Relaxed point defects in ScMgAuO3 (R-3m)

Each is one defect in a periodic cell, named by the atoms that it adds and removes. Nearby atoms may have rearranged, and its site needn't be the most stable one. Unless it was free, the lattice is the bulk crystal's, which may come from another functional.

Au in place of one O atom (Au19Mg18O53Sc18, charge -1), loosely relaxed in r2SCAN:
108
Lattice="-4.8691 -8.4335 0 4.8691 -8.4335 0 1.623 -4.6853 17.2591" pbc="T T T"
Sc 1.576 -14.116 0.395
O -0.196 -13.062 1.021
O -1.674 -10.368 0.97
O 1.584 -10.349 1.005
O -0.039 -7.547 1.018
O 1.579 -4.734 0.997
O -1.505 -4.643 1.008
O -0.028 -1.933 0.963
O -3.306 -7.778 1.077
O 3.219 -7.557 1.051
O 1.568 -14.127 2.582
Mg -0.008 -2.094 2.85
Mg -1.678 -10.355 2.902
Mg 1.583 -10.325 2.949
Mg 1.592 -4.769 2.943
Mg -0.014 -13.124 2.998
Mg -0.071 -7.54 2.958
Mg 3.14 -7.489 2.979
Mg -1.687 -4.761 2.967
Mg -3.26 -7.536 3.054
O 3.203 -11.301 3.432
O -1.647 -14.073 3.525
O -3.25 -11.343 3.473
O -0.06 -11.209 3.5
O -1.641 -8.523 3.536
O 1.546 -8.452 3.504
O -0.043 -5.674 3.511
Au 4.508 -8.862 4.778
Au 1.674 -13.065 5.412
Au -3.241 -11.298 5.543
Au 3.356 -11.131 5.502
Au -1.582 -14.057 5.599
Au -0.1 -11.056 5.571
Au -1.514 -8.567 5.609
Au 1.601 -8.411 5.576
Au -0.029 -5.647 5.574
Au 1.143 -15.459 5.698
O -1.558 -14.027 7.648
O -3.201 -11.214 7.589
O 0.023 -11.164 7.627
O 3.316 -11.176 7.566
O 1.653 -8.407 7.621
O 0.014 -5.605 7.619
O 0.047 -16.806 7.691
O -1.535 -8.413 7.655
O 1.663 -14.058 7.878
Sc 1.663 -12.165 8.599
Sc -1.583 -12.141 8.627
Sc -3.228 -9.321 8.582
Sc 3.326 -9.308 8.592
Sc 1.664 -6.52 8.589
Sc 0.049 -3.711 8.599
Sc 0.065 -14.973 8.735
Sc 3.269 -14.946 8.7
Sc 0.051 -9.339 8.72
O 3.336 -13.025 9.639
O -1.602 -10.283 9.644
O 1.699 -10.287 9.635
O 4.916 -10.298 9.621
O 3.236 -7.463 9.643
O 1.654 -4.649 9.615
O 1.696 -15.976 9.707
O 0.005 -13.019 9.667
O 0.073 -7.45 9.661
Au 1.661 -15.984 11.73
Au -0.002 -13.075 11.699
Au 3.272 -13.101 11.67
Au -1.621 -10.325 11.687
Au 1.632 -10.336 11.678
Au 4.897 -10.342 11.668
Au 0.006 -7.507 11.698
Au 3.234 -7.512 11.667
Au 1.624 -4.668 11.666
O 3.22 -13.159 13.721
O -1.646 -10.35 13.743
O 1.582 -10.368 13.744
O 4.864 -10.366 13.733
O 3.222 -7.538 13.714
O 1.593 -4.698 13.733
O 1.617 -15.977 13.782
O -0.021 -13.133 13.755
O -0.045 -7.543 13.756
Mg -0.026 -16.917 14.214
Mg -1.651 -14.092 14.206
Mg 1.599 -14.09 14.242
Mg 4.843 -14.091 14.235
Mg 3.225 -11.289 14.242
Mg 1.597 -8.481 14.21
Mg 1.62 -19.705 14.338
Mg 3.223 -16.937 14.333
Mg -0.048 -11.272 14.343
O -1.663 -14.116 16.145
O 1.601 -8.482 16.146
O -0.056 -16.921 16.151
O 1.594 -14.086 16.188
O 4.819 -14.09 16.181
O 3.219 -11.308 16.191
O 1.62 -19.713 16.296
O 3.208 -16.957 16.281
O -0.087 -11.283 16.297
Sc 1.58 -15.984 17.201
Sc -0.055 -13.178 17.217
Sc 3.205 -13.17 17.239
Sc 1.58 -10.35 17.21
Sc 4.835 -10.341 17.225
Sc -0.04 -7.558 17.191
Sc 3.214 -7.553 17.175
Sc 1.595 -4.743 17.21

Au in place of one O atom (Au19Mg18O53Sc18, charge -3), loosely relaxed in r2SCAN:
108
Lattice="-4.8691 -8.4335 0 4.8691 -8.4335 0 1.623 -4.6853 17.2591" pbc="T T T"
Sc -1.658 -14.008 0.38
Sc -3.283 -11.193 0.376
O 1.383 -4.756 0.928
O 0.15 -12.966 1.038
O 1.589 -10.257 0.99
O -1.475 -10.141 1.037
O 3.188 -7.655 1.024
O -0.046 -7.443 0.98
O -1.663 -4.648 0.987
O -0.225 -1.737 1.024
O -3.323 -7.47 1.092
O -1.668 -13.985 2.533
O -3.259 -11.219 2.527
Mg 1.578 -10.273 2.928
Mg -0.031 -7.444 2.91
Mg -1.664 -4.65 2.92
Mg 1.558 -4.655 2.899
Mg -0.068 -13.07 3.019
Mg -1.674 -10.268 3.015
Mg -3.223 -7.415 3.031
Mg 3.093 -7.383 2.96
Mg -0.03 -1.965 2.956
O 1.603 -13.979 3.523
O -0.019 -11.182 3.538
O 3.174 -11.233 3.499
O -1.61 -8.358 3.522
O 1.539 -8.414 3.501
O -0.072 -5.597 3.502
Au -0.111 -16.87 4.747
Au -1.161 -14.716 5.423
Au -2.516 -12.632 5.42
Au -3.476 -10.347 5.377
Au 1.662 -13.97 5.598
Au 0.026 -11.168 5.61
Au 3.232 -11.197 5.574
Au 1.588 -8.406 5.584
Au -1.541 -8.281 5.599
Au -0.075 -5.615 5.584
O 3.278 -11.184 7.627
O 1.642 -8.361 7.639
O 0.024 -16.802 7.687
O 1.652 -13.995 7.65
O 0.013 -11.184 7.669
O -1.592 -8.355 7.652
O 0.016 -5.565 7.65
O -1.6 -13.98 7.838
O -3.209 -11.189 7.835
Sc 1.614 -17.741 8.626
Sc 0.006 -14.956 8.633
Sc 1.646 -12.111 8.631
Sc 0.028 -9.306 8.638
Sc 3.306 -9.286 8.594
Sc 0.05 -3.667 8.645
Sc 3.271 -14.925 8.653
Sc -1.617 -12.125 8.72
Sc 1.672 -6.481 8.66
O 3.261 -13.049 9.642
O 1.653 -10.242 9.644
O 1.669 -15.853 9.683
O 0.086 -13.04 9.689
O -1.56 -10.194 9.689
O 4.843 -10.241 9.69
O 3.246 -7.479 9.694
O 0.018 -7.438 9.65
O 1.59 -4.651 9.731
Au 1.582 -15.89 11.716
Au -0.01 -13.076 11.706
Au 3.218 -13.056 11.667
Au 1.609 -10.253 11.685
Au -1.643 -10.243 11.706
Au 4.839 -10.236 11.723
Au -0.014 -7.452 11.674
Au 3.24 -7.469 11.728
Au 1.607 -4.631 11.756
O 3.197 -13.067 13.716
O -0.04 -7.46 13.722
O 1.534 -15.912 13.779
O -0.067 -13.092 13.757
O -1.694 -10.273 13.757
O 1.58 -10.262 13.756
O 4.831 -10.239 13.78
O 3.227 -7.462 13.784
O 1.608 -4.625 13.813
Mg 3.194 -16.824 14.235
Mg 1.574 -14.018 14.232
Mg 4.825 -14.011 14.211
Mg -0.061 -11.21 14.238
Mg 3.217 -11.199 14.283
Mg 1.589 -8.378 14.289
Mg 1.559 -19.616 14.363
Mg -1.661 -14.039 14.363
Mg -0.068 -16.838 14.458
O 4.806 -14.023 16.127
O 3.212 -16.829 16.154
O 1.578 -13.998 16.152
O -0.103 -11.231 16.165
O 3.223 -11.238 16.203
O 1.557 -8.347 16.209
O 1.547 -19.606 16.297
O -1.661 -14.052 16.298
O -0.07 -16.837 16.398
Sc 1.567 -10.269 17.121
Sc 1.597 -15.872 17.236
Sc 4.816 -15.881 17.197
Sc -0.036 -13.08 17.248
Sc 3.2 -13.079 17.191
Sc 6.421 -13.086 17.211
Sc 3.198 -18.68 17.252

Au in place of one O atom (Au19Mg18O53Sc18, charge -2, atomic moments summing to 0.8 μB), loosely relaxed in r2SCAN:
108
Lattice="-4.8691 -8.4335 0 4.8691 -8.4335 0 1.623 -4.6853 17.2591" pbc="T T T"
Sc -1.643 -14.016 0.377
Sc -3.271 -11.19 0.366
O 1.412 -4.756 0.937
O 0.146 -12.968 1.027
O 1.596 -10.266 0.986
O -1.474 -10.142 1.028
O 3.199 -7.65 1.043
O -0.035 -7.447 0.983
O -1.655 -4.655 0.999
O -0.209 -1.739 1.026
O -3.308 -7.463 1.074
O -1.643 -13.99 2.615
O -3.248 -11.211 2.568
Mg 1.598 -10.286 2.912
Mg -0.009 -7.452 2.906
Mg -1.642 -4.655 2.931
Mg 1.573 -4.652 2.883
Mg -0.022 -1.948 2.95
Mg -0.053 -13.028 2.983
Mg -1.67 -10.232 2.994
Mg -3.202 -7.369 2.99
Mg 3.096 -7.394 2.984
O 1.588 -13.947 3.541
O 3.198 -11.236 3.514
O -0.022 -11.148 3.547
O 1.545 -8.444 3.524
O -1.612 -8.324 3.53
O -0.035 -5.602 3.516
Au -0.033 -16.819 4.73
Au -2.378 -12.617 5.381
Au -3.488 -10.352 5.449
Au 1.582 -13.964 5.601
Au 3.256 -11.226 5.576
Au -0.016 -11.107 5.603
Au 1.545 -8.506 5.596
Au -1.584 -8.248 5.597
Au 0.029 -5.615 5.577
Au -1.349 -14.92 5.665
O 1.614 -13.994 7.641
O -0.012 -11.165 7.65
O 3.264 -11.185 7.617
O 1.612 -8.385 7.639
O -1.609 -8.345 7.639
O 0.023 -5.564 7.629
O 0.005 -16.792 7.699
O -1.614 -13.985 7.808
O -3.229 -11.184 7.793
Sc 1.596 -17.734 8.622
Sc 3.252 -14.918 8.641
Sc 1.626 -12.109 8.629
Sc 4.903 -12.098 8.643
Sc 3.288 -9.29 8.609
Sc -0.005 -14.954 8.679
Sc -1.641 -12.116 8.713
Sc 0.005 -9.304 8.672
Sc 1.648 -6.485 8.672
O 3.245 -13.046 9.621
O 1.633 -10.247 9.643
O -0.005 -7.423 9.644
O 1.665 -15.849 9.678
O 0.057 -13.026 9.677
O -1.593 -10.2 9.679
O 4.836 -10.245 9.678
O 3.222 -7.474 9.691
O 1.585 -4.645 9.712
Au 1.581 -15.891 11.715
Au -0.02 -13.071 11.701
Au 3.217 -13.056 11.655
Au 1.607 -10.257 11.688
Au -1.656 -10.248 11.704
Au 4.838 -10.239 11.717
Au 3.229 -7.47 11.728
Au -0.02 -7.446 11.674
Au 1.606 -4.632 11.744
O 3.204 -13.067 13.705
O -0.033 -7.463 13.72
O 1.54 -15.916 13.776
O -0.062 -13.093 13.75
O -1.689 -10.277 13.753
O 1.588 -10.264 13.756
O 4.834 -10.243 13.771
O 3.229 -7.465 13.78
O 1.61 -4.628 13.8
Mg 3.201 -16.827 14.229
Mg 1.581 -14.019 14.22
Mg 4.829 -14.013 14.21
Mg -0.053 -11.211 14.232
Mg 3.224 -11.202 14.285
Mg 1.594 -8.381 14.293
Mg 1.561 -19.62 14.355
Mg -0.064 -16.843 14.448
Mg -1.658 -14.041 14.352
O 1.592 -13.995 16.145
O 4.816 -14.022 16.13
O 3.227 -16.83 16.152
O -0.084 -11.224 16.163
O 3.241 -11.237 16.211
O 1.573 -8.352 16.218
O 1.549 -19.607 16.295
O -1.654 -14.053 16.291
O -0.065 -16.839 16.392
Sc 1.583 -10.27 17.125
Sc 3.21 -18.68 17.234
Sc 1.603 -15.871 17.212
Sc 4.831 -15.884 17.194
Sc -0.024 -13.08 17.227
Sc 3.214 -13.08 17.19
Sc 6.429 -13.088 17.205

Au in place of one O atom (Au19Mg18O53Sc18, charge -4, atomic moments summing to 0.5 μB), loosely relaxed in r2SCAN:
108
Lattice="-4.8691 -8.4335 0 4.8691 -8.4335 0 1.623 -4.6853 17.2591" pbc="T T T"
Sc -1.657 -14.018 0.366
Sc -3.283 -11.197 0.363
O 1.393 -4.758 0.918
O 0.145 -12.983 1.04
O 1.595 -10.263 0.983
O -1.486 -10.152 1.04
O 3.172 -7.642 0.978
O -3.288 -7.458 1.023
O -0.047 -7.454 0.974
O -1.667 -4.655 0.978
O -0.215 -1.773 0.973
O -1.672 -14.006 2.518
O -3.272 -11.225 2.511
Mg 1.588 -10.27 2.93
Mg -0.035 -7.451 2.918
Mg 3.137 -7.419 2.931
Mg -1.662 -4.653 2.923
Mg 1.564 -4.659 2.898
Mg -0.032 -1.921 2.921
Mg -0.081 -13.093 3.037
Mg -1.698 -10.282 3.04
Mg -3.245 -7.433 2.961
O 1.606 -13.995 3.496
O -0.013 -11.186 3.518
O 3.184 -11.237 3.479
O -1.622 -8.365 3.497
O 1.542 -8.409 3.484
O -0.066 -5.597 3.475
Au -0.053 -16.857 4.638
Au -2.417 -12.591 5.374
Au -1.186 -14.778 5.532
Au -3.6 -10.367 5.504
Au 1.637 -14.001 5.58
Au 0.037 -11.15 5.599
Au 3.243 -11.185 5.564
Au 1.602 -8.391 5.573
Au -1.607 -8.311 5.582
Au -0.039 -5.579 5.572
O 1.648 -13.985 7.648
O 3.282 -11.162 7.633
O 1.649 -8.348 7.642
O 0.008 -11.173 7.668
O -1.598 -8.343 7.651
O 0.027 -5.54 7.652
O 0.027 -16.784 7.819
O -1.6 -13.944 7.895
O -3.195 -11.182 7.891
Sc 1.617 -17.723 8.645
Sc 3.274 -14.907 8.625
Sc 1.652 -12.096 8.6
Sc 4.918 -12.086 8.646
Sc 0.031 -9.287 8.61
Sc 3.305 -9.269 8.622
Sc 0.007 -14.935 8.653
Sc 1.67 -6.461 8.652
Sc -1.615 -12.107 8.761
O 3.256 -13.035 9.639
O 1.643 -10.233 9.644
O 0.017 -7.423 9.643
O 1.698 -15.82 9.704
O 0.111 -13.013 9.707
O -1.537 -10.163 9.708
O 4.837 -10.248 9.722
O 3.221 -7.455 9.724
O 1.579 -4.643 9.758
Au 1.598 -15.88 11.727
Au 0.005 -13.067 11.718
Au 3.222 -13.051 11.665
Au 1.615 -10.25 11.681
Au -1.63 -10.232 11.72
Au 4.841 -10.237 11.745
Au 3.237 -7.463 11.747
Au -0.012 -7.449 11.668
Au 1.604 -4.632 11.776
O 3.19 -13.077 13.718
O 1.575 -10.271 13.749
O -0.047 -7.47 13.719
O 1.527 -15.922 13.79
O -0.07 -13.102 13.77
O -1.699 -10.282 13.771
O 4.825 -10.245 13.8
O 3.224 -7.472 13.801
O 1.604 -4.634 13.834
Mg 3.189 -16.831 14.235
Mg 1.571 -14.029 14.234
Mg 4.819 -14.022 14.206
Mg -0.061 -11.217 14.232
Mg 3.209 -11.207 14.277
Mg 1.582 -8.389 14.278
Mg 1.554 -19.624 14.366
Mg -1.664 -14.05 14.365
Mg -0.071 -16.847 14.469
O 3.202 -16.833 16.149
O 1.577 -14.016 16.148
O 4.801 -14.032 16.115
O -0.091 -11.234 16.151
O 3.206 -11.245 16.19
O 1.547 -8.374 16.19
O 1.545 -19.613 16.291
O -1.659 -14.061 16.289
O -0.067 -16.843 16.402
Sc 1.564 -10.277 17.123
Sc 3.199 -18.689 17.241
Sc 4.816 -15.895 17.182
Sc -0.034 -13.088 17.24
Sc 3.196 -13.086 17.182
Sc 6.422 -13.096 17.214
Sc 1.597 -15.881 17.253

Au in place of one Mg atom (Au19Mg17O54Sc18, charge -1), loosely relaxed in r2SCAN:
108
Lattice="-4.8691 -8.4335 0 4.8691 -8.4335 0 1.623 -4.6853 17.2591" pbc="T T T"
Sc 0.001 -11.227 -0.002
Sc 3.238 -11.228 -0.001
Sc -3.25 -5.631 0.001
O -3.252 -7.478 0.872
O -0.013 -13.11 1.013
O -1.627 -10.295 1.026
O 1.62 -10.285 1.032
O 0.006 -7.468 0.992
O 3.232 -7.468 0.99
O -1.617 -4.676 1.014
O 1.62 -4.678 1.009
O -0.002 -1.861 1.024
Mg 0.075 -7.408 2.92
Mg 3.18 -7.408 2.919
Mg 0.02 -13.141 2.975
Mg -1.624 -10.321 2.986
Mg 1.624 -10.29 3.003
Mg -1.639 -4.702 2.976
Mg 1.624 -4.661 2.959
Mg 0.006 -1.881 2.984
O -1.638 -14.011 3.511
O -3.245 -11.272 3.535
O 0.003 -11.264 3.501
O 3.248 -11.257 3.499
O 1.629 -8.401 3.49
Au -3.232 -8.12 3.487
O 0.017 -5.577 3.51
O 1.626 -13.942 3.595
O 4.503 -8.517 3.649
O -1.232 -8.53 3.658
Au -1.627 -14.039 5.573
Au 1.63 -14.008 5.606
Au 0.013 -11.274 5.562
Au 3.246 -11.264 5.56
Au -3.246 -11.246 5.591
Au 1.63 -8.411 5.557
Au 0.008 -5.609 5.572
Au -0.206 -16.911 5.697
Au -1.401 -8.488 5.704
O -1.615 -14.06 7.628
O 0.009 -11.252 7.624
O -3.238 -11.22 7.641
O 3.243 -11.248 7.621
O 1.629 -8.432 7.627
O -0.002 -5.633 7.627
O 0.026 -16.878 7.709
O 1.631 -14.066 7.662
O -1.641 -8.44 7.715
Sc 0.007 -14.989 8.632
Sc -1.617 -12.183 8.606
Sc 1.628 -12.186 8.619
Sc 0.01 -9.374 8.609
Sc 3.246 -9.374 8.62
Sc 1.628 -6.561 8.62
Sc 0.005 -3.75 8.586
Sc 1.628 -17.811 8.714
Sc 3.25 -14.989 8.651
O -0.001 -13.112 9.629
O 3.261 -13.106 9.63
O -1.597 -10.332 9.645
O 1.626 -10.309 9.623
O 4.854 -10.337 9.641
O 0.02 -7.497 9.634
O 3.24 -7.494 9.629
O 1.625 -4.681 9.614
O 1.625 -15.913 9.664
Au 1.619 -15.919 11.696
Au -0.004 -13.111 11.668
Au 3.247 -13.111 11.669
Au -1.616 -10.309 11.679
Au 1.621 -10.297 11.661
Au 4.859 -10.311 11.675
Au 0 -7.494 11.672
Au 3.239 -7.493 11.665
Au 1.619 -4.681 11.656
O 1.618 -15.927 13.745
O -0.005 -13.115 13.724
O 3.239 -13.116 13.726
O -1.629 -10.3 13.731
O 1.619 -10.298 13.717
O 4.859 -10.298 13.726
O -0.009 -7.495 13.727
O 3.24 -7.496 13.719
O 1.616 -4.683 13.715
Mg 1.614 -19.674 14.238
Mg -1.63 -14.056 14.241
Mg -0.003 -11.239 14.241
Mg 3.237 -11.24 14.241
Mg -0.008 -16.861 14.258
Mg 3.241 -16.863 14.271
Mg 1.616 -14.052 14.26
Mg 4.863 -14.055 14.253
Mg 1.616 -8.427 14.252
O 1.596 -19.649 16.174
O -0.005 -16.845 16.201
O 3.243 -16.838 16.21
O -1.627 -14.074 16.18
O 1.625 -14.05 16.2
O 4.859 -14.052 16.195
O 0.02 -11.216 16.176
O 3.241 -11.227 16.182
O 1.62 -8.411 16.197
Sc 0.001 -18.723 17.216
Sc -1.627 -15.908 17.247
Sc -3.226 -13.09 17.25
Sc 3.243 -13.112 17.22
Sc 1.614 -10.288 17.218
Sc -0.028 -13.09 17.253

Au in place of one Sc atom (Au19Mg18O54Sc17, charge -2), loosely relaxed in r2SCAN:
108
Lattice="-4.8691 -8.4335 0 4.8691 -8.4335 0 1.623 -4.6853 17.2591" pbc="T T T"
Sc 0.002 -11.243 0.004
Sc 1.625 -8.435 -0.001
Sc 0.002 -5.623 -0.002
Sc 3.247 -5.624 0.002
Sc -1.623 -2.81 0
Sc 1.624 -2.811 0
O 0.006 -13.121 1.025
O -1.623 -10.303 1.026
O 1.629 -10.305 1.038
O -3.246 -7.498 1.035
O 0.003 -7.498 1.038
O 3.247 -7.505 1.033
O -1.622 -4.685 1.036
O 1.619 -4.687 1.026
O -0.004 -1.873 1.034
Mg 0.005 -13.118 2.987
Mg -1.624 -10.299 2.988
Mg 1.629 -10.303 3.002
Mg -3.249 -7.495 3.001
Mg 0.005 -7.496 3.005
Mg 3.247 -7.503 2.997
Mg -1.621 -4.68 3.002
Mg 1.621 -4.682 2.99
Mg -0.003 -1.871 3
O -1.621 -14.053 3.431
O -3.241 -11.243 3.45
O -0.006 -11.245 3.436
O 0.001 -16.867 3.503
O 1.626 -14.054 3.485
O 3.248 -11.243 3.506
O -1.623 -8.429 3.487
O 1.625 -8.433 3.507
O 0.001 -5.62 3.487
Au -1.617 -14.165 5.496
Au -3.306 -11.202 5.519
Au 0.086 -11.193 5.501
Au 0.004 -16.876 5.591
Au 1.628 -14.055 5.561
Au 3.256 -11.245 5.594
Au -1.623 -8.428 5.563
Au 1.626 -8.432 5.596
Au 0 -5.614 5.563
O -1.621 -14.388 7.478
O -3.476 -11.112 7.51
O 0.292 -11.077 7.479
O 0.008 -16.877 7.634
O 1.632 -14.062 7.59
O 3.26 -11.244 7.634
O -1.621 -8.43 7.592
O 1.63 -8.436 7.638
O -0.001 -5.625 7.592
Sc -0.01 -14.972 8.622
Au -1.619 -12.199 8.619
Sc 1.599 -12.179 8.618
Sc -3.223 -9.394 8.637
Sc -0.011 -9.397 8.629
Sc 3.25 -9.372 8.608
Sc -1.616 -6.559 8.647
Sc 1.64 -6.537 8.632
Sc 0.032 -3.753 8.638
O 1.628 -15.923 9.624
O 3.241 -13.122 9.621
O 0 -7.497 9.623
O 0.243 -13.253 9.749
O 1.636 -10.307 9.663
O 4.87 -10.304 9.665
O 3.254 -7.501 9.665
O -1.615 -9.996 9.773
O 1.336 -4.854 9.782
Au 1.627 -15.927 11.666
Au 0.07 -13.158 11.739
Au 3.243 -13.123 11.661
Au 1.634 -10.309 11.691
Au 4.869 -10.307 11.694
Au -0.002 -7.498 11.665
Au 3.254 -7.503 11.695
Au -1.617 -10.206 11.756
Au 1.549 -4.739 11.76
O 1.625 -15.93 13.753
O -0.004 -13.12 13.807
O 3.247 -13.122 13.75
O -1.622 -10.312 13.822
O 1.626 -10.31 13.769
O 4.87 -10.309 13.77
O -0.001 -7.499 13.753
O 3.249 -7.502 13.77
O 1.631 -4.687 13.824
Mg 1.621 -19.68 14.269
Mg 0.006 -16.869 14.256
Mg 3.246 -16.863 14.26
Mg -1.62 -14.065 14.269
Mg 1.627 -14.06 14.255
Mg 4.865 -14.061 14.255
Mg 3.248 -11.251 14.253
Mg 0.004 -11.247 14.264
Mg 1.62 -8.435 14.252
O 1.619 -19.676 16.232
O 0.003 -16.867 16.222
O 3.247 -16.859 16.224
O -1.621 -14.06 16.231
O 1.63 -14.058 16.222
O 4.864 -14.059 16.22
O 0.006 -11.244 16.23
O 3.247 -11.247 16.22
O 1.622 -8.433 16.219
Sc 0.002 -13.119 17.256
Sc -1.622 -10.308 17.253
Sc 1.623 -4.687 17.251

Au in place of one Sc atom (Au19Mg18O54Sc17, charge -1, atomic moments summing to 1 μB), relaxed in r2SCAN:
108
Lattice="-4.8691 -8.4335 0 4.8691 -8.4335 0 1.623 -4.6853 17.2591" pbc="T T T"
Sc 0.004 -11.243 0.008
Sc 0.002 -5.623 -0.002
Sc 3.247 -5.624 -0.001
Sc -1.62 -2.811 -0.001
Sc 1.624 -2.812 -0.001
O 0.002 -13.127 1.029
O -1.628 -10.304 1.028
O 1.633 -10.304 1.033
O -3.246 -7.499 1.034
O 0.004 -7.497 1.04
O 3.251 -7.499 1.038
O -1.619 -4.686 1.04
O 1.624 -4.688 1.039
O 0.002 -1.874 1.039
Mg 0.002 -13.125 2.987
Mg -1.631 -10.301 2.985
Mg 1.637 -10.3 2.991
Mg -3.243 -7.494 2.994
Mg 0.008 -7.495 3.004
Mg 3.254 -7.494 3
Mg -1.616 -4.681 3.004
Mg 1.626 -4.685 3.002
Mg 0.007 -1.872 3.002
O -0.004 -11.245 3.409
O 0.007 -16.866 3.514
O -1.619 -14.054 3.506
O 1.628 -14.056 3.498
O -3.24 -11.246 3.508
O 3.255 -11.242 3.515
O -1.621 -8.43 3.499
O 1.634 -8.428 3.514
O 0.004 -5.622 3.513
Au 0.118 -11.169 5.455
Au 0.008 -16.864 5.585
Au -1.627 -14.055 5.573
Au 1.624 -14.064 5.564
Au -3.252 -11.255 5.574
Au 3.287 -11.241 5.591
Au -1.625 -8.432 5.565
Au 1.652 -8.398 5.589
Au -0.002 -5.622 5.584
O 0.378 -11.026 7.418
O 0.009 -16.863 7.628
O -1.643 -14.141 7.6
O 1.616 -14.075 7.601
O -3.332 -11.232 7.601
O 3.309 -11.239 7.634
O -1.635 -8.439 7.602
O 1.659 -8.389 7.633
O -0.006 -5.627 7.619
Sc 1.622 -12.159 8.55
Sc -0.001 -14.984 8.634
Au -1.619 -12.182 8.631
Sc -3.239 -9.381 8.623
Sc 0.023 -9.389 8.566
Sc 3.247 -9.37 8.618
Sc -1.618 -6.562 8.637
Sc 1.606 -6.543 8.694
Sc 0.007 -3.774 8.709
O 1.621 -15.936 9.628
O 3.189 -13.128 9.622
O 1.636 -10.305 9.638
O -0.031 -7.542 9.625
O 0.093 -13.134 9.656
O 4.882 -10.291 9.654
O -1.598 -10.222 9.658
O 3.265 -7.494 9.654
O 1.251 -4.906 9.841
Au 1.621 -15.941 11.671
Au 0.009 -13.117 11.682
Au 3.205 -13.128 11.664
Au -1.621 -10.315 11.684
Au 1.628 -10.308 11.673
Au 4.87 -10.3 11.691
Au -0.029 -7.537 11.668
Au 3.254 -7.501 11.691
Au 1.512 -4.763 11.803
O 1.622 -15.932 13.742
O 0 -13.118 13.749
O 3.243 -13.122 13.74
O 1.625 -10.309 13.744
O -0.005 -7.503 13.744
O -1.623 -10.31 13.752
O 4.87 -10.308 13.758
O 3.249 -7.501 13.757
O 1.633 -4.686 13.848
Mg 1.625 -19.673 14.27
Mg 0.002 -16.87 14.262
Mg 3.243 -16.87 14.257
Mg -1.61 -14.063 14.271
Mg 1.622 -14.058 14.253
Mg 4.86 -14.064 14.265
Mg 0.002 -11.245 14.254
Mg 3.246 -11.25 14.253
Mg 1.621 -8.436 14.253
O 1.626 -19.671 16.228
O 0.005 -16.866 16.223
O 3.247 -16.865 16.219
O -1.613 -14.06 16.228
O 1.626 -14.057 16.216
O 4.864 -14.061 16.223
O 0.004 -11.244 16.217
O 3.247 -11.247 16.217
O 1.624 -8.435 16.217
Sc 1.624 -4.688 17.247
Sc 0.004 -13.119 17.257
Sc 3.249 -13.12 17.257
Sc -1.619 -10.307 17.257
